Relaxed structures: Pm-3m FeCo(110) on P63/mmc V2AlC(0001)

5 cells of FeCo(110) on 8 of V2AlC(0001), with [001] along [11-20]; the film is strained by +1.8% and −0.2% in the plane and −0.9% along its normal. The learned potential PET-MAD placed the film on the substrate, for up to three pairs of terminations. DFT then relaxed up to 6 Å on each side of the interface, with the rest of the substrate held and the rest of the film rigid, and the same atoms of each slab alone.

The interface (16 Al, 16 C, 30 Co, 30 Fe and 32 V atoms), relaxed in r2SCAN+rVV10:
124
Lattice="2.8797 0 0 0 19.9514 0 0 0 38.4" pbc="T T F"
Al 0.002 1.667 7.7
Al 1.441 4.161 7.7
Al 0.002 6.655 7.7
Al 1.441 9.149 7.7
Al 0.002 11.643 7.7
Al 1.441 14.136 7.7
Al 0.002 16.63 7.7
Al 1.441 19.124 7.7
V 1.441 0.833 9.904
V 0.001 3.327 9.904
V 1.441 5.821 9.904
V 0.001 8.315 9.904
V 1.441 10.809 9.904
V 0.001 13.303 9.904
V 1.441 15.797 9.904
V 0.001 18.291 9.904
C 0 0.004 11.028
C 1.44 2.497 11.028
C 0 4.991 11.028
C 1.44 7.485 11.028
C 0 9.979 11.028
C 1.44 12.473 11.028
C 0 14.967 11.028
C 1.44 17.461 11.028
V 0 1.665 12.16
V 1.44 4.159 12.16
V 0 6.653 12.16
V 1.44 9.147 12.16
V 0 11.641 12.16
V 1.44 14.135 12.16
V 0 16.629 12.16
V 1.44 19.123 12.16
Al 1.44 0.831 14.308
Al 0 3.325 14.308
Al 1.44 5.819 14.308
Al 0 8.313 14.308
Al 1.44 10.807 14.308
Al 0 13.301 14.308
Al 1.44 15.795 14.308
Al 0 18.289 14.308
V 0.018 1.669 16.47
V 1.391 4.157 16.471
V 2.792 6.646 16.464
V 1.364 9.154 16.469
V 2.868 11.648 16.478
V 1.494 14.136 16.466
V 0.085 16.636 16.452
V 1.509 19.126 16.455
C 1.436 2.494 17.6
C 2.8 4.992 17.602
C 1.329 7.483 17.578
C 2.799 9.982 17.59
C 1.447 12.479 17.609
C 0.085 14.98 17.581
C 1.549 17.467 17.568
C 0.076 19.948 17.576
V 1.522 0.812 18.7
V 2.865 3.325 18.72
V 1.334 5.844 18.718
V 2.751 8.316 18.701
V 1.351 10.802 18.721
V 0.02 13.34 18.715
V 1.541 15.828 18.696
V 0.134 18.289 18.699
Fe 0.972 8.336 20.849
Fe 0.476 16.325 20.843
Co 1.878 18.313 20.838
Fe 0.51 0.35 20.86
Co 2.09 2.342 20.878
Fe 0.83 4.36 20.854
Co 2.4 6.361 20.857
Co 2.357 10.304 20.875
Fe 0.758 12.295 20.862
Co 2.012 14.321 20.858
Fe 0.675 2.349 22.83
Fe 0.834 6.35 22.842
Fe 0.648 14.325 22.822
Fe 0.572 18.311 22.845
Co 2.043 0.342 22.861
Co 2.207 4.356 22.854
Co 2.288 8.334 22.864
Fe 0.819 10.32 22.851
Co 2.18 12.318 22.858
Co 2.029 16.328 22.852
Fe 0.667 0.357 24.832
Co 2.138 2.35 24.833
Fe 0.735 4.345 24.828
Co 2.201 6.341 24.838
Fe 0.767 8.335 24.837
Co 2.194 10.33 24.841
Fe 0.723 12.327 24.829
Co 2.125 14.322 24.829
Fe 0.661 16.314 24.829
Co 2.095 18.31 24.838
Co 2.151 0.356 26.819
Fe 0.711 2.351 26.819
Co 2.151 4.346 26.819
Fe 0.711 6.341 26.819
Co 2.151 8.336 26.819
Fe 0.711 10.332 26.819
Co 2.151 12.327 26.819
Fe 0.711 14.322 26.819
Co 2.151 16.317 26.819
Fe 0.711 18.312 26.819
Fe 0.711 0.356 28.801
Co 2.151 2.351 28.801
Fe 0.711 4.346 28.801
Co 2.151 6.341 28.801
Fe 0.711 8.336 28.801
Co 2.151 10.332 28.801
Fe 0.711 12.327 28.801
Co 2.151 14.322 28.801
Fe 0.711 16.317 28.801
Co 2.151 18.312 28.801
Co 2.151 0.356 30.783
Fe 0.711 2.351 30.783
Co 2.151 4.346 30.783
Fe 0.711 6.341 30.783
Co 2.151 8.336 30.783
Fe 0.711 10.332 30.783
Co 2.151 12.327 30.783
Fe 0.711 14.322 30.783
Co 2.151 16.317 30.783
Fe 0.711 18.312 30.783

The strained slab of Pm-3m FeCo(110) alone (30 Co and 30 Fe atoms), relaxed in r2SCAN+rVV10:
60
Lattice="2.8797 0 0 0 19.9514 0 0 0 23.04" pbc="T T F"
Fe 0.735 0.351 6.56
Fe 0.735 4.342 6.56
Fe 0.735 8.332 6.56
Fe 0.735 12.322 6.56
Fe 0.735 16.313 6.56
Co 2.175 2.347 6.655
Co 2.175 6.337 6.655
Co 2.175 10.328 6.655
Co 2.175 14.318 6.655
Co 2.175 18.308 6.655
Fe 0.735 2.347 8.533
Fe 0.735 6.337 8.533
Fe 0.735 10.328 8.533
Fe 0.735 14.318 8.533
Fe 0.735 18.308 8.533
Co 2.175 0.352 8.555
Co 2.175 4.342 8.555
Co 2.175 8.332 8.555
Co 2.175 12.323 8.555
Co 2.175 16.313 8.555
Fe 0.735 0.351 10.531
Co 2.175 2.346 10.537
Fe 0.735 4.341 10.531
Co 2.175 6.336 10.537
Fe 0.735 8.331 10.531
Co 2.175 10.326 10.537
Fe 0.735 12.322 10.531
Co 2.175 14.317 10.537
Fe 0.735 16.312 10.531
Co 2.175 18.307 10.537
Co 2.175 0.351 12.511
Fe 0.735 2.346 12.511
Co 2.175 4.341 12.511
Fe 0.735 6.336 12.511
Co 2.175 8.331 12.511
Fe 0.735 10.326 12.511
Co 2.175 12.322 12.511
Fe 0.735 14.317 12.511
Co 2.175 16.312 12.511
Fe 0.735 18.307 12.511
Fe 0.735 0.351 14.493
Co 2.175 2.346 14.493
Fe 0.735 4.341 14.493
Co 2.175 6.336 14.493
Fe 0.735 8.331 14.493
Co 2.175 10.326 14.493
Fe 0.735 12.322 14.493
Co 2.175 14.317 14.493
Fe 0.735 16.312 14.493
Co 2.175 18.307 14.493
Co 2.175 0.351 16.475
Fe 0.735 2.346 16.475
Co 2.175 4.341 16.475
Fe 0.735 6.336 16.475
Co 2.175 8.331 16.475
Fe 0.735 10.326 16.475
Co 2.175 12.322 16.475
Fe 0.735 14.317 16.475
Co 2.175 16.312 16.475
Fe 0.735 18.307 16.475
